Relaxed surfaces of AgLiSTeRb2 (P2/m)

Miller indices refer to the conventional cell with roughly a = 6.4 Å, b = 6.5 Å, c = 7.6 Å, beta = 90.3°. A slab's termination, or an adsorbate's site, needn't be the most stable one. Unless it was free, the lattice is the bulk crystal's, which may come from another functional.

A (001) slab (4 Ag, 4 Li, 8 Rb, 4 S and 4 Te atoms), relaxed in r2SCAN+rVV10:
24
Lattice="6.4955 0 0 0 6.5233 0 0 0 28.9215" pbc="T T F"
Rb 0 4.969 7.779
Rb 3.248 1.601 7.99
Te 3.248 4.856 9.019
S 0 1.761 9.12
Li 1.409 3.229 10.569
Li 5.086 3.229 10.569
Ag 1.419 6.5 10.565
Ag 5.077 6.5 10.565
S 0 4.713 12.032
Te 3.248 1.62 12.082
Rb 3.248 4.868 13.109
Rb 0 1.53 13.403
Rb 0 4.828 15.519
Rb 3.248 1.489 15.813
Te 3.248 4.737 16.84
S 0 1.645 16.89
Li 1.409 3.128 18.353
Li 5.086 3.128 18.353
Ag 1.419 6.381 18.357
Ag 5.077 6.381 18.357
S 0 4.596 19.801
Te 3.248 1.502 19.903
Rb 3.248 4.757 20.932
Rb 0 1.389 21.142

A (100) slab (4 Ag, 4 Li, 8 Rb, 4 S and 4 Te atoms), relaxed in r2SCAN+rVV10:
24
Lattice="6.4955 0 0 0 7.5101 0 0 0 28.9462" pbc="T T F"
Rb 2.831 2.286 8.713
Ag 5.011 0.013 8.977
Te 2.954 5.929 8.966
Rb 6.291 4.666 9.55
S 6.485 1.557 9.957
Li 1.46 0.001 11.066
Li 5.255 0.273 11.577
Rb 3.281 5.18 12.603
S 0.033 6.129 12.691
Te 3.222 1.562 12.764
Rb 0.022 2.861 12.997
Ag 1.455 0.028 14.445
Ag 5.04 0.068 14.501
Rb 6.474 4.746 15.949
Te 3.273 6.044 16.182
S 6.462 1.477 16.255
Rb 3.214 2.427 16.343
Li 1.24 7.333 17.369
Li 5.036 0.095 17.88
S 0.011 6.049 18.989
Rb 0.204 2.94 19.396
Ag 1.484 0.083 19.969
Te 3.542 1.677 19.98
Rb 3.665 5.32 20.233

A (012) slab (8 Ag, 8 Li, 16 Rb, 8 S and 8 Te atoms), relaxed in r2SCAN+rVV10 with the first 24 atoms held:
48
Lattice="6.5233 0 0 -0.0553 15.0055 0 0 0 30.4243" pbc="T T F"
S 4.785 2.57 12.366
Rb 4.922 9.868 12.722
Ag 0.055 0.635 12.876
Li 3.317 0.654 12.887
Rb 4.952 5.9 13.096
Te 4.862 13.324 13.232
Te 1.717 5.411 13.942
Rb 1.627 12.836 14.077
Ag 0.055 3.095 14.298
Li 3.317 3.076 14.287
Rb 1.656 8.868 14.452
S 1.849 1.16 14.807
S 4.785 8.194 15.617
Rb 4.978 0.486 15.973
Ag 0.055 6.259 16.127
Li 3.317 6.278 16.138
Rb 4.952 11.524 16.347
Te 4.917 3.942 16.483
Te 1.717 11.035 17.193
Rb 1.682 3.454 17.328
Ag 0.055 8.718 17.548
Li 3.317 8.699 17.537
Rb 1.656 14.491 17.703
S 1.849 6.783 18.058
Rb 1.544 12.416 7.943
S 4.817 12.119 8.998
Rb 4.972 0.586 9.592
Li 3.666 10.12 9.619
Te 5.048 7.755 9.691
Ag 6.39 10.149 9.869
Te 1.679 14.905 10.535
Rb 1.779 7.281 10.646
Li 3.327 12.611 10.912
Ag 6.435 12.756 10.967
Rb 1.538 3.312 11.129
S 1.916 10.588 11.305
S 4.663 13.771 19.119
Rb 5.096 6.041 19.296
Ag 0.144 11.603 19.457
Li 3.252 11.748 19.512
Rb 4.855 2.073 19.778
Te 4.899 9.454 19.889
Ag 0.188 14.21 20.555
Te 1.586 1.599 20.733
Rb 1.662 8.767 20.833
Li 2.913 14.24 20.806
S 1.762 12.24 21.427
Rb 5.035 11.943 22.481

A (102) slab (8 Ag, 8 Li, 16 Rb, 8 S and 8 Te atoms), relaxed in r2SCAN+rVV10 with the first 23 atoms held:
48
Lattice="6.4955 0 0 0 15.0057 0 0 0 30.209" pbc="T T F"
Te 3.248 10.896 12.36
Rb 3.248 3.525 12.465
Ag 1.42 13.069 12.799
Ag 5.075 13.069 12.799
Rb 3.248 7.606 13.134
Te 3.248 0.236 13.238
S 0 8.268 13.946
Rb 0 0.828 14.384
Li 1.398 10.245 14.432
Li 5.097 10.245 14.432
Rb 0 4.656 14.479
S 0 12.222 14.917
Te 3.248 5.248 15.625
Rb 3.248 12.884 15.73
Ag 1.42 7.421 16.064
Ag 5.075 7.421 16.064
Rb 3.248 1.959 16.399
Te 3.248 9.594 16.503
S 0 2.621 17.211
Rb 0 10.186 17.649
Li 1.398 4.597 17.696
Li 5.097 4.597 17.696
Rb 0 14.014 17.744
Rb 0 0.69 7.736
Te 3.248 1.353 8.713
Ag 1.72 3.533 9.655
Ag 4.776 3.533 9.655
Te 3.248 5.883 9.678
Rb 3.248 13.019 9.663
S 0 13.809 10.601
Rb 0 6.347 10.94
Li 1.44 0.761 11.011
Li 5.056 0.761 11.011
Rb 0 10.381 11.073
S 0 2.823 11.447
S 0 6.565 18.191
Rb 3.248 7.273 19.071
Te 3.248 14.617 19.074
Ag 1.406 1.853 19.38
Ag 5.09 1.853 19.38
Te 3.248 3.976 19.944
Rb 3.248 11.234 20.068
S 0 12.156 20.408
Li 1.216 14.099 20.837
Li 5.28 14.099 20.837
Rb 0 4.619 21.043
S 0 1.052 21.531
Rb 3.248 1.507 22.405

A (102) slab (16 Ag, 16 Li, 32 Rb, 16 S and 16 Te atoms), relaxed in r2SCAN+rVV10 with the first 36 atoms held:
96
Lattice="12.9911 0 0 0 15.0057 0 0 0 28.9587" pbc="T T F"
S 0 4.558 12.361
S 6.496 4.558 12.361
Li 1.398 6.534 12.847
Li 5.097 6.534 12.847
Li 7.894 6.534 12.847
Li 11.593 6.534 12.847
Rb 0 12.123 12.799
Rb 6.496 12.123 12.799
Rb 0 0.945 12.895
Rb 6.496 0.945 12.895
S 0 8.511 13.333
S 6.496 8.511 13.333
Te 3.248 1.538 14.04
Te 9.743 1.538 14.04
Rb 3.248 9.173 14.145
Rb 9.743 9.173 14.145
Ag 1.42 3.711 14.479
Ag 5.075 3.711 14.479
Ag 7.916 3.711 14.479
Ag 11.571 3.711 14.479
Rb 3.248 13.254 14.814
Rb 9.743 13.254 14.814
Te 3.248 5.883 14.918
Te 9.743 5.883 14.918
S 0 13.916 15.626
S 6.496 13.916 15.626
Li 1.398 0.887 16.112
Li 5.097 0.887 16.112
Li 7.894 0.887 16.112
Li 11.593 0.887 16.112
Rb 0 6.476 16.064
Rb 6.496 6.476 16.064
Rb 0 10.304 16.159
Rb 6.496 10.304 16.159
S 0 2.863 16.597
S 6.496 2.863 16.597
Rb 0 0.857 7.559
Te 3.348 2.22 7.962
Te 9.643 2.22 7.962
Rb 3.181 9.519 8.05
Rb 9.81 9.519 8.05
Ag 5.079 0.344 8.517
Ag 7.912 0.344 8.517
S 0 10.034 9.009
S 6.496 10.089 8.971
Rb 6.496 3.388 9.161
Rb 6.496 6.861 9.269
Rb 0 6.252 9.451
Li 5.206 11.963 9.578
Li 7.785 11.963 9.578
Li 1.243 11.947 9.688
Li 11.748 11.947 9.688
S 6.496 13.942 9.917
S 0 13.862 10.105
Te 3.272 7.163 10.611
Te 9.719 7.163 10.611
Rb 2.883 14.972 10.793
Rb 10.108 14.972 10.793
Ag 1.4 9.209 11.134
Ag 11.591 9.209 11.134
Ag 5.081 9.295 11.183
Ag 7.91 9.295 11.183
Rb 3.149 3.814 11.351
Rb 9.842 3.814 11.351
Te 3.278 11.538 11.469
Te 9.713 11.538 11.469
Te 3.218 10.889 17.49
Te 9.773 10.889 17.49
Rb 3.346 3.608 17.608
Rb 9.645 3.608 17.608
Ag 1.415 13.131 17.776
Ag 11.576 13.131 17.776
Ag 5.096 13.218 17.825
Ag 7.895 13.218 17.825
Rb 3.613 7.454 18.166
Rb 9.379 7.454 18.166
Te 3.224 0.258 18.348
Te 9.767 0.258 18.348
S 6.496 8.565 18.853
S 0 8.485 19.042
Li 5.253 10.48 19.271
Li 7.739 10.48 19.271
Li 1.289 10.464 19.381
Li 11.702 10.464 19.381
Rb 6.496 1.17 19.508
Rb 0 0.56 19.69
Rb 0 4.034 19.798
S 0 12.338 19.988
S 6.496 12.393 19.95
Ag 1.417 7.077 20.441
Ag 11.574 7.077 20.441
Rb 3.314 12.908 20.909
Rb 9.677 12.908 20.909
Te 3.148 5.202 20.997
Te 9.843 5.202 20.997
Rb 6.496 6.564 21.399

A (001) slab (6 Ag, 6 Li, 12 Rb, 6 S and 6 Te atoms), relaxed in r2SCAN+rVV10 with the first 14 atoms held:
36
Lattice="6.4955 0 0 0 6.5233 0 0 0 36.4314" pbc="T T F"
Rb 0 1.546 13.462
Rb 0 4.812 15.46
Rb 3.248 1.516 15.772
Te 3.248 4.751 16.748
S 0 1.683 16.806
Li 1.398 3.151 18.216
Li 5.097 3.151 18.216
Ag 1.42 6.413 18.216
Ag 5.075 6.413 18.216
S 0 4.619 19.625
Te 3.248 1.551 19.683
Rb 3.248 4.786 20.66
Rb 0 1.49 20.972
Rb 0 4.757 22.97
Rb 0 4.999 7.774
Rb 3.248 1.635 7.98
Te 3.248 4.891 9.02
S 0 1.793 9.104
Ag 1.411 0.023 10.561
Ag 5.085 0.023 10.561
Li 1.402 3.254 10.561
Li 5.093 3.254 10.561
S 0 4.741 12.02
Te 3.248 1.649 12.076
Rb 3.248 4.896 13.058
Rb 3.248 1.406 23.374
S 0 1.561 24.412
Te 3.248 4.653 24.356
Li 1.402 3.048 25.87
Li 5.093 3.048 25.87
Ag 1.411 6.28 25.87
Ag 5.085 6.28 25.87
S 0 4.509 27.328
Te 3.248 1.412 27.411
Rb 3.248 4.667 28.451
Rb 0 1.304 28.657
